Relaxed structures from a DFT study of an O vacancy near the interface of SiO2 on 4H-SiC(1-100)

They can include metastable forms and reference structures, such as a clean host or a free molecule. Learned potentials proposed many of the starting structures, and made any amorphous part.

A periodic cell (C80H4O68Si112, charge -2), relaxed in r2SCAN:
264
Lattice="12.3112 0 0 0 10.0772 0 -0.1149 0.7693 25.09" pbc="T T T"
Si 7.629 5.178 0.193
Si 4.537 5.274 0.18
C 7.767 7.072 0.223
C 1.505 7.195 0.24
C 4.628 7.192 0.156
H 3.043 10.037 0.168
Si 1.48 5.299 0.322
Si 10.745 5.138 0.353
C 10.751 7.032 0.373
C 6.079 4.57 1.043
Si 6.109 2.683 1.14
Si 3.028 2.783 1.128
C 9.151 4.535 1.123
Si 3.076 7.767 1.136
Si 6.178 7.767 1.085
Si 12.278 2.648 1.162
Si 9.172 2.689 1.234
C 12.299 4.535 1.171
C 3.037 4.676 1.176
Si 9.223 7.753 1.218
Si 12.284 7.764 1.19
C 3.048 9.637 1.191
C 6.185 9.64 1.193
C 9.179 9.638 1.223
C 12.222 9.639 1.195
Si 1.495 0.197 2.038
Si 4.604 0.199 2.022
C 1.52 2.09 2.028
C 4.554 2.1 2.001
Si 7.665 0.182 2.139
Si 10.714 0.178 2.11
C 7.63 2.083 2.099
C 10.731 2.077 2.079
Si 6.128 5.219 2.87
Si 9.175 5.209 2.915
Si 12.289 5.204 2.949
Si 3.05 5.253 2.945
C -0.014 7.102 2.94
C 3.067 7.138 2.914
C 6.162 7.112 2.864
C 9.218 7.098 2.956
Si 1.509 2.71 3.826
Si 4.57 2.71 3.805
Si 10.733 2.704 3.846
C 1.517 4.598 3.838
C 4.593 4.6 3.803
C 7.647 4.588 3.808
C 10.73 4.59 3.819
Si 1.526 7.748 3.821
Si 7.677 7.73 3.821
Si 10.757 7.733 3.838
Si 4.611 7.758 3.784
C 1.503 9.637 3.817
C 4.599 9.642 3.805
Si 7.649 2.707 3.857
C 7.672 9.619 3.881
C 10.739 9.618 3.865
Si 3.055 0.184 4.701
Si 6.118 0.19 4.724
Si 12.279 0.187 4.727
C 3.038 2.08 4.702
C 6.101 2.078 4.705
C 9.197 2.076 4.734
C 12.275 2.082 4.715
Si 9.213 0.18 4.755
Si 1.511 5.218 5.617
Si 4.596 5.227 5.586
Si 7.665 5.216 5.592
Si 10.744 5.224 5.604
C 1.523 7.116 5.601
C 4.611 7.122 5.571
C 7.68 7.11 5.593
C 10.759 7.114 5.609
Si 3.035 2.708 6.473
Si 6.12 2.706 6.469
Si 9.202 2.707 6.501
Si 12.275 2.709 6.489
C 3.059 4.596 6.497
C 6.124 4.59 6.472
C 9.211 4.594 6.491
C 12.274 4.595 6.504
Si -0.017 7.743 6.501
Si 3.067 7.745 6.478
Si 6.148 7.746 6.477
Si 9.215 7.746 6.495
C -0.024 9.631 6.501
C 3.052 9.631 6.48
C 6.133 9.632 6.491
C 9.219 9.63 6.518
C 4.58 2.079 7.341
C 1.491 2.077 7.37
C 7.657 2.076 7.369
C 10.746 2.089 7.41
Si 1.513 10.255 7.377
Si 4.589 10.261 7.357
Si 7.676 10.254 7.38
Si 10.754 10.267 7.399
Si 6.127 5.227 8.235
C 6.156 7.115 8.247
Si 3.068 5.228 8.277
Si 9.224 5.232 8.264
Si 12.268 5.229 8.281
C -0.025 7.118 8.288
C 3.076 7.119 8.268
C 9.226 7.12 8.273
Si 1.487 2.698 9.135
Si 4.591 2.707 9.092
Si 7.662 2.707 9.132
C 7.664 4.596 9.106
Si 1.525 7.748 9.143
Si 4.635 7.735 9.137
Si 7.686 7.753 9.145
C 4.605 9.618 9.132
Si 10.752 2.716 9.195
C 1.5 4.59 9.156
C 4.615 4.592 9.176
C 10.738 4.605 9.222
Si 10.746 7.752 9.18
C 1.51 9.63 9.164
C 7.689 9.634 9.158
C 10.766 9.64 9.185
C 3.049 2.047 9.924
C 6.107 2.07 9.973
C 9.194 2.083 10.034
Si 3.065 10.231 10.014
Si 6.141 10.264 10.005
C -0.017 2.1 10.12
Si -0.011 10.273 10.089
Si 9.22 10.278 10.053
Si 7.659 5.238 10.848
Si 1.496 5.237 10.916
C 1.533 7.128 10.932
C 4.676 7.111 10.931
C 7.696 7.136 10.942
Si 4.657 5.216 10.981
Si 10.729 5.256 11.021
C 10.727 7.15 10.998
Si 3.041 2.704 11.612
Si 6.067 2.679 11.715
Si 9.212 2.687 11.799
C 3.043 4.59 11.756
C 9.131 4.564 11.787
Si 3.124 7.698 11.774
Si -0.016 7.767 11.806
Si 6.184 7.803 11.83
C 3.088 9.568 11.805
C 6.147 9.673 11.778
C 9.235 9.692 11.848
Si -0.013 2.755 11.926
C 6.217 4.554 11.87
C -0.033 4.651 11.937
Si 9.193 7.817 11.876
C -0.009 9.627 11.892
C 4.517 2.088 12.602
C 7.606 2.115 12.638
C 1.614 2.051 12.65
C 10.738 2.087 12.725
Si 1.576 10.229 12.675
Si 4.603 10.273 12.66
Si 7.658 10.33 12.67
Si 10.771 10.291 12.789
O 8.71 4.942 13.167
O 3.289 6.927 13.238
O -0.051 7.111 13.319
Si 7.163 4.447 13.521
Si 2.996 5.336 13.453
O 6.4 7.491 13.469
O 8.995 7.562 13.52
Si 0.097 5.511 13.61
H 10.669 2.476 13.75
O 7.311 2.837 13.899
O 2.12 2.524 13.961
Si 3.764 2.776 14.121
H 4.642 9.832 14.073
O 1.572 5.251 14.215
O 1.721 9.74 14.224
O 7.63 9.723 14.198
O 4.006 4.404 14.343
Si 7.673 8.094 14.331
O 10.832 9.846 14.381
O 11.392 5.103 14.806
O 6.667 5.122 14.877
O 4.192 2.081 15.497
O 2.798 7.76 15.724
Si 1.761 9.015 15.652
O 7.662 7.812 15.934
Si 11.194 9.419 15.897
O 0.243 8.527 15.974
Si 11.332 4.688 16.361
Si 6.107 5.17 16.381
O 11.029 3.097 16.45
O 5.076 6.423 16.45
O 9.967 8.677 16.616
O 11.519 0.614 16.829
Si 3.987 7.542 16.811
O 2.278 10.109 16.751
Si 4.189 2.851 16.915
O 5.479 3.797 16.967
O 2.949 3.875 17.097
O 10.107 5.444 17.08
O 4.625 9.04 17.09
O 0.436 4.94 17.152
Si 8.513 8.351 17.239
O 7.398 5.285 17.303
Si 11.701 2.043 17.477
O 0.939 2.435 17.729
Si 3.586 10.164 17.716
Si 1.529 3.943 17.844
O 4.167 1.588 17.942
Si 8.793 5.537 18.021
O 7.782 9.636 17.971
O 3.231 7.116 18.188
O 8.689 7.148 18.352
O 11.029 2.173 18.935
O 8.898 4.365 19.158
O 3.185 9.603 19.186
O 1.814 4.356 19.378
Si 3.349 8.019 19.532
Si 8.032 10.199 19.508
O 9.61 9.798 19.617
O 7.898 1.786 19.792
O 4.856 7.779 20.051
Si 8.562 3.255 20.328
O 11.731 8.184 20.362
Si 11.286 2.183 20.538
O 2.125 7.6 20.471
O 7.025 9.316 20.485
Si 10.693 9.391 20.751
Si 1.215 4.363 20.883
O 11.553 0.664 21.038
O 0.2 3.111 21.012
Si 6.104 8.051 21.041
O 9.907 2.799 21.111
O 0.402 5.763 21.066
Si 0.649 7.368 21.089
O 6.929 6.661 21.194
O 7.782 4.184 21.439
O 2.443 4.157 21.944
O 9.688 8.997 21.939
Si 7.785 5.661 22.165
O 9.209 6.467 22.349
O 5.408 8.264 22.472
O 0.7 7.931 22.579
Si 9.361 7.929 23.082
O 2.971 9.118 23.188
Si 2.74 4.519 23.503
Si 4.531 8.948 23.632
O 4.09 5.43 23.744
O 7.278 5.492 23.697
Si 1.43 8.849 23.679
O 0.695 10.317 23.679
O 5.223 10.443 23.693
O 10.391 0.859 23.926
O 1.45 5.429 23.901
O 7.99 8.356 23.904
H 10.682 5.506 24.025
O 10.656 8.113 24.038
Si 11.897 1.033 24.577
Si 6.384 1.092 24.599
Si 8.91 1.169 24.629
O 2.854 3.261 24.561
O 6.029 2.7 24.751
O 12.165 2.652 24.764
O 9.005 2.812 24.821

A periodic cell (C80H4O68Si112, charge -2), relaxed in r2SCAN:
264
Lattice="12.3112 0 0 0 10.0772 0 -0.1149 0.7693 25.09" pbc="T T T"
Si 7.569 5.231 0.217
Si 4.517 5.263 0.213
C 1.454 7.167 0.241
C 4.588 7.163 0.205
H 3.02 10.002 0.196
Si 10.688 5.127 0.316
Si 1.44 5.277 0.309
C 7.631 6.999 0.419
C 10.7 7.018 0.407
Si 9.122 2.593 1.109
Si 6.064 2.658 1.144
Si 2.997 2.761 1.128
C 6.029 4.535 1.081
C 9.114 4.469 1.083
Si 3.031 7.736 1.14
Si 6.159 7.716 1.138
Si 12.252 2.628 1.157
C 12.257 4.518 1.161
C 2.993 4.655 1.193
Si 9.099 7.682 1.182
Si 12.235 7.736 1.202
C 3.01 9.604 1.221
C 6.122 9.605 1.24
C 9.136 9.562 1.188
C 12.202 9.611 1.203
Si 1.457 0.169 2.042
Si 4.57 0.17 2.038
C 10.691 2.036 2.039
C 1.492 2.066 2.039
C 4.509 2.072 2.023
Si 7.638 0.134 2.099
Si 10.654 0.135 2.055
C 7.601 2.039 2.073
Si 6.071 5.199 2.882
Si 9.14 5.167 2.875
Si 12.241 5.175 2.937
C 3.014 7.113 2.944
Si 3.008 5.226 2.954
C 6.067 7.088 2.959
C 9.184 7.057 2.981
C 12.258 7.075 2.968
Si 1.476 2.681 3.815
Si 4.533 2.683 3.8
Si 7.621 2.672 3.809
Si 10.694 2.666 3.798
C 1.471 4.57 3.849
C 4.542 4.571 3.827
C 7.611 4.557 3.804
C 10.691 4.553 3.811
Si 1.477 7.722 3.833
Si 4.555 7.728 3.826
Si 7.63 7.692 3.822
Si 10.704 7.699 3.836
C 1.464 9.611 3.837
C 4.547 9.617 3.841
C 7.638 9.587 3.879
C 10.697 9.591 3.853
Si 9.17 0.149 4.732
Si 3.008 0.162 4.708
Si 6.092 0.156 4.711
Si 12.235 0.157 4.711
C 9.167 2.048 4.722
C 3.003 2.057 4.717
C 6.079 2.052 4.699
C 12.238 2.054 4.707
Si 1.469 5.203 5.615
Si 4.551 5.204 5.589
Si 7.629 5.198 5.575
Si 10.701 5.197 5.581
C 1.478 7.098 5.631
C 4.549 7.099 5.622
C 7.636 7.088 5.62
C 10.717 7.088 5.63
Si 3.006 2.684 6.473
Si 6.092 2.68 6.453
Si 9.177 2.68 6.481
Si 12.237 2.683 6.473
C 3.014 4.573 6.512
C 6.088 4.568 6.475
C 9.173 4.569 6.489
C 12.232 4.572 6.504
Si 3.02 7.721 6.504
Si 6.101 7.72 6.485
Si 9.176 7.717 6.496
Si 12.245 7.72 6.507
C 3.008 9.61 6.503
C 6.098 9.608 6.501
C 9.183 9.606 6.521
C 12.244 9.608 6.507
C 4.555 2.058 7.339
C 1.457 2.06 7.368
C 7.633 2.058 7.362
C 10.717 2.067 7.407
Si 1.468 10.243 7.377
Si 4.556 10.238 7.359
Si 7.641 10.24 7.374
Si 10.717 10.244 7.398
Si 6.094 5.205 8.233
Si 3.022 5.206 8.286
Si 9.18 5.208 8.259
Si 12.23 5.207 8.278
C 3.029 7.1 8.3
C 6.116 7.097 8.269
C 9.183 7.102 8.29
C 12.244 7.101 8.307
Si 1.454 2.682 9.128
Si 4.564 2.688 9.081
Si 7.636 2.689 9.119
C 7.628 4.578 9.108
C 4.568 9.6 9.139
Si 10.722 2.697 9.186
C 1.457 4.572 9.162
C 4.58 4.578 9.18
C 10.699 4.589 9.22
Si 1.482 7.728 9.164
Si 4.595 7.716 9.156
Si 7.648 7.73 9.165
Si 10.702 7.732 9.194
C 1.469 9.615 9.171
C 7.653 9.616 9.163
C 10.728 9.621 9.192
C 3.021 2.034 9.922
C 6.083 2.055 9.968
C 9.168 2.063 10.032
Si 3.031 10.213 10.011
Si 6.102 10.248 10.003
C -0.044 2.086 10.124
Si 9.19 10.257 10.056
Si 12.258 10.259 10.092
Si 7.626 5.223 10.847
Si 1.457 5.226 10.92
C 1.493 7.116 10.948
Si 4.625 5.209 10.985
Si 10.696 5.246 11.019
C 4.643 7.103 10.955
C 7.658 7.121 10.965
C 10.688 7.14 11.017
Si 3.01 2.69 11.612
Si 6.048 2.668 11.712
Si 9.187 2.676 11.795
C 3.008 4.579 11.752
C 9.102 4.551 11.777
Si 3.084 7.688 11.786
Si -0.051 7.759 11.819
C 3.05 9.559 11.803
C 6.116 9.665 11.78
Si -0.038 2.747 11.937
C 6.187 4.54 11.869
C 12.243 4.643 11.94
Si 6.154 7.791 11.859
Si 9.153 7.805 11.901
C -0.043 9.621 11.897
C 9.199 9.684 11.859
C 4.495 2.082 12.586
C 7.582 2.111 12.637
C 1.594 2.043 12.664
C 10.71 2.083 12.729
Si 1.547 10.215 12.692
Si 4.567 10.269 12.656
Si 7.626 10.325 12.683
Si 10.742 10.288 12.807
O 8.686 4.939 13.15
O 3.25 6.921 13.249
O 12.239 7.111 13.328
Si 7.144 4.444 13.525
Si 2.969 5.326 13.453
O 6.369 7.509 13.502
O 8.955 7.568 13.545
Si 0.067 5.511 13.616
H 10.636 2.476 13.752
O 7.293 2.832 13.895
O 2.12 2.506 13.968
Si 3.765 2.772 14.116
H 4.595 9.825 14.066
O 1.544 5.228 14.204
O 1.71 9.711 14.224
O 7.592 9.738 14.21
O 4.002 4.402 14.314
Si 7.644 8.11 14.376
O 10.82 9.846 14.392
O 11.36 5.136 14.808
O 6.676 5.13 14.878
O 4.255 2.094 15.474
Si 1.763 9.016 15.676
O 2.795 7.759 15.77
Si 11.199 9.438 15.919
O 7.657 7.874 15.983
O 0.242 8.54 15.987
O 11.065 3.116 16.396
Si 11.342 4.713 16.366
Si 6.136 5.204 16.394
O 5.114 6.465 16.419
O 9.978 8.692 16.632
O 2.286 10.143 16.731
O 11.532 0.645 16.829
Si 4.03 7.578 16.823
Si 4.213 2.883 16.888
O 5.495 3.834 16.97
O 2.958 3.897 16.983
O 4.64 9.098 17.042
O 0.458 4.965 17.133
O 10.129 5.46 17.104
O 7.436 5.314 17.299
Si 8.534 8.391 17.296
Si 11.729 2.087 17.454
O 0.974 2.465 17.697
Si 3.596 10.204 17.697
Si 1.574 3.972 17.801
O 4.165 1.633 17.92
Si 8.818 5.559 18.054
O 7.876 9.685 18.065
O 3.371 7.151 18.239
O 8.714 7.169 18.379
O 11.052 2.297 18.894
O 8.929 4.396 19.182
O 3.21 9.641 19.163
O 1.956 4.39 19.308
Si 3.531 8.092 19.56
O 9.799 9.874 19.624
Si 8.206 10.252 19.603
O 8.029 1.833 19.892
O 5.072 8.003 19.986
O -0.084 8.391 20.006
Si 8.671 3.331 20.42
Si 11.401 2.286 20.488
Si 11.079 9.449 20.545
O 2.448 7.595 20.613
O 7.261 9.344 20.607
Si 1.337 4.463 20.81
O 11.812 0.779 20.891
O 0.291 3.248 20.925
O 0.547 5.88 20.913
Si 0.874 7.471 20.985
O 10.045 2.86 21.138
Si 6.239 8.128 21.099
O 6.927 6.661 21.195
O 7.98 4.318 21.529
O 10.425 8.693 21.744
O 2.514 4.225 21.915
Si 7.792 5.79 22.282
O 0.719 7.987 22.488
O 5.479 8.299 22.505
O 8.996 6.841 22.622
Si 9.552 8.335 23.028
O 2.981 9.029 23.203
O 8.565 9.559 23.392
Si 2.749 4.526 23.501
O 7.208 5.442 23.745
Si 1.426 8.829 23.668
Si 4.539 8.918 23.673
O 0.768 10.328 23.711
O 4.086 5.431 23.776
O 5.119 10.439 23.768
O 10.477 0.9 23.913
O 1.439 5.417 23.888
H 10.68 5.501 23.989
O 10.75 8.191 24.118
Si 8.833 0.885 24.448
Si 11.928 1.033 24.573
Si 6.35 1.078 24.615
O 2.836 3.264 24.559
O -0.081 2.65 24.774
O 8.943 2.63 24.753
O 5.919 2.684 24.776

A periodic cell (C80H4O68Si112, charge -1, net moment 1 μB), relaxed in r2SCAN:
264
Lattice="12.3112 0 0 0 10.0772 0 -0.1149 0.7693 25.09" pbc="T T T"
Si 7.631 5.176 0.187
Si 4.542 5.278 0.177
C 7.77 7.08 0.216
C 1.505 7.195 0.241
C 4.629 7.196 0.157
H 3.049 10.035 0.167
Si 1.485 5.3 0.316
Si 10.752 5.142 0.352
C 10.751 7.036 0.375
C 6.086 4.574 1.048
Si 6.117 2.684 1.138
Si 3.034 2.784 1.122
C 9.155 4.539 1.125
Si 3.075 7.768 1.134
Si 6.178 7.77 1.081
Si 12.286 2.65 1.157
Si 9.177 2.691 1.231
C -0.006 4.538 1.171
C 3.042 4.679 1.179
Si 9.224 7.757 1.218
Si 12.287 7.765 1.188
C 3.053 9.637 1.191
C 6.192 9.645 1.192
C 9.183 9.641 1.222
C 12.226 9.641 1.194
Si 1.5 0.198 2.034
Si 4.607 0.203 2.019
C 1.528 2.091 2.024
C 4.561 2.103 1.997
Si 7.671 0.182 2.138
Si 10.719 0.182 2.107
C 7.637 2.083 2.096
C 10.738 2.08 2.075
Si 6.125 5.216 2.876
Si 9.182 5.209 2.918
Si 12.29 5.203 2.948
Si 3.053 5.253 2.946
C 3.066 7.14 2.917
C 6.161 7.112 2.866
C 12.295 7.103 2.942
C 9.216 7.101 2.958
Si 1.515 2.709 3.818
Si 4.577 2.71 3.801
Si 10.741 2.703 3.841
C 1.519 4.598 3.839
C 4.594 4.6 3.805
C 7.651 4.59 3.809
C 10.733 4.59 3.818
Si 1.524 7.749 3.822
Si 7.675 7.731 3.824
Si 10.756 7.733 3.84
Si 4.612 7.756 3.785
C 1.506 9.637 3.816
C 4.602 9.643 3.804
Si 7.655 2.706 3.85
C 7.674 9.62 3.881
C 10.741 9.62 3.864
Si 3.056 0.185 4.699
Si 6.122 0.189 4.724
Si 12.284 0.186 4.726
C 3.046 2.081 4.699
C 6.11 2.08 4.702
C 9.204 2.078 4.731
C 12.283 2.083 4.712
Si 9.214 0.181 4.754
Si 1.512 5.223 5.617
Si 4.595 5.227 5.586
Si 7.665 5.221 5.593
Si 10.743 5.225 5.602
C 1.52 7.119 5.604
C 4.607 7.124 5.573
C 7.677 7.113 5.597
C 10.755 7.115 5.612
Si 3.042 2.707 6.472
Si 6.124 2.705 6.467
Si 9.209 2.707 6.5
Si 12.278 2.708 6.487
C 3.058 4.596 6.497
C 6.124 4.591 6.471
C 9.21 4.594 6.49
C 12.274 4.596 6.502
Si -0.021 7.744 6.504
Si 3.064 7.745 6.481
Si 6.143 7.746 6.48
Si 9.213 7.745 6.497
C -0.024 9.631 6.501
C 3.052 9.632 6.48
C 6.133 9.632 6.492
C 9.219 9.63 6.518
C 4.586 2.079 7.337
C 1.497 2.079 7.364
C 7.663 2.078 7.365
C 10.752 2.089 7.406
Si 1.512 10.258 7.377
Si 4.59 10.261 7.358
Si 7.676 10.258 7.381
Si 10.756 10.267 7.4
Si 6.126 5.226 8.238
C 6.151 7.116 8.249
Si 3.062 5.226 8.281
Si 9.218 5.23 8.267
Si 12.267 5.228 8.283
C -0.031 7.119 8.29
C 3.07 7.119 8.27
C 9.22 7.121 8.275
Si 1.489 2.698 9.132
Si 4.594 2.705 9.089
Si 7.665 2.707 9.13
C 7.661 4.596 9.106
Si 1.52 7.746 9.149
Si 4.629 7.734 9.143
C 4.601 9.617 9.13
Si 10.754 2.715 9.194
C 1.496 4.589 9.155
C 4.613 4.593 9.175
C 10.735 4.605 9.22
Si 7.682 7.751 9.151
Si 10.74 7.751 9.185
C 1.507 9.631 9.163
C 7.686 9.634 9.157
C 10.763 9.639 9.184
C 3.053 2.048 9.921
C 6.11 2.07 9.97
C 9.198 2.081 10.031
Si 3.063 10.23 10.015
Si 6.136 10.264 10.004
C -0.013 2.099 10.117
Si -0.016 10.273 10.09
Si 9.22 10.276 10.054
Si 7.654 5.237 10.85
Si 1.491 5.237 10.919
C 1.527 7.128 10.934
C 4.671 7.113 10.934
C 7.689 7.135 10.944
Si 4.654 5.219 10.984
Si 10.725 5.258 11.023
C 10.72 7.151 10.999
Si 3.039 2.702 11.614
Si 6.07 2.677 11.718
Si 9.212 2.687 11.8
C 3.039 4.589 11.753
C 9.128 4.563 11.784
Si 3.118 7.698 11.778
Si -0.022 7.766 11.811
Si 6.179 7.802 11.835
C 3.081 9.568 11.803
C 6.143 9.674 11.775
C 9.228 9.693 11.847
Si -0.012 2.755 11.929
C 6.213 4.552 11.868
C -0.038 4.651 11.936
Si 9.185 7.817 11.88
C -0.014 9.627 11.891
C 4.518 2.089 12.599
C 7.607 2.116 12.639
C 1.614 2.051 12.651
C 10.738 2.088 12.724
Si 1.571 10.227 12.683
Si 4.597 10.274 12.66
Si 7.654 10.329 12.676
Si 10.767 10.291 12.794
O 8.706 4.943 13.161
O 3.286 6.926 13.237
O -0.058 7.108 13.319
Si 7.161 4.447 13.526
Si 2.994 5.334 13.455
O 6.391 7.492 13.47
O 8.985 7.562 13.52
Si 0.09 5.509 13.615
H 10.67 2.478 13.749
O 7.311 2.836 13.896
O 2.123 2.524 13.957
Si 3.767 2.774 14.125
H 4.632 9.827 14.07
O 1.568 5.247 14.209
O 1.715 9.735 14.225
O 7.619 9.721 14.199
O 4.008 4.403 14.336
Si 7.664 8.091 14.339
O 10.823 9.837 14.377
O 11.385 5.097 14.804
O 6.667 5.122 14.879
O 4.197 2.078 15.495
O 2.792 7.755 15.724
Si 1.755 9.01 15.658
O 7.656 7.813 15.939
Si 11.189 9.417 15.898
O 0.235 8.521 15.969
Si 11.327 4.687 16.364
Si 6.104 5.17 16.385
O 5.071 6.422 16.443
O 11.023 3.098 16.453
O 9.959 8.683 16.618
O 11.525 0.617 16.816
Si 3.983 7.54 16.812
O 2.273 10.106 16.752
Si 4.188 2.849 16.916
O 5.477 3.795 16.964
O 2.945 3.872 17.085
O 0.435 4.941 17.147
O 10.103 5.447 17.079
O 4.62 9.039 17.086
Si 8.508 8.353 17.246
O 7.395 5.288 17.306
Si 11.699 2.042 17.476
O 0.936 2.437 17.73
Si 3.582 10.161 17.717
Si 1.529 3.945 17.839
O 4.162 1.585 17.94
Si 8.791 5.539 18.023
O 7.775 9.637 17.975
O 3.232 7.113 18.191
O 8.687 7.149 18.356
O 11.025 2.159 18.934
O 8.897 4.368 19.16
O 3.185 9.599 19.187
O 1.819 4.361 19.372
Si 3.347 8.016 19.534
Si 8.029 10.201 19.51
O 9.607 9.794 19.619
O 7.9 1.786 19.799
O 4.854 7.776 20.058
Si 8.567 3.255 20.328
O 11.724 8.18 20.372
Si 11.289 2.18 20.535
O 2.123 7.601 20.476
O 7.025 9.318 20.492
Si 10.689 9.391 20.752
Si 1.219 4.361 20.875
O 11.55 0.662 21.045
O 0.208 3.105 21.003
Si 6.106 8.052 21.041
O 9.914 2.803 21.112
O 0.403 5.758 21.07
Si 0.647 7.363 21.088
O 6.937 6.663 21.201
O 7.79 4.183 21.446
O 2.448 4.157 21.94
O 9.681 9.004 21.945
Si 7.792 5.66 22.163
O 9.215 6.466 22.362
O 5.417 8.259 22.479
O 0.697 7.923 22.584
Si 9.365 7.932 23.081
O 2.971 9.116 23.189
Si 2.748 4.516 23.495
Si 4.531 8.947 23.626
O 4.098 5.426 23.749
O 7.288 5.493 23.702
Si 1.43 8.846 23.672
O 0.699 10.316 23.68
O 5.223 10.442 23.696
O 10.395 0.86 23.926
O 1.459 5.427 23.901
O 7.992 8.35 23.913
H 10.692 5.502 24.028
O 10.655 8.121 24.043
Si 11.902 1.035 24.571
Si 6.384 1.095 24.59
Si 8.918 1.175 24.625
O 2.861 3.262 24.559
O 6.037 2.703 24.75
O 12.169 2.654 24.762
O 9.01 2.816 24.818
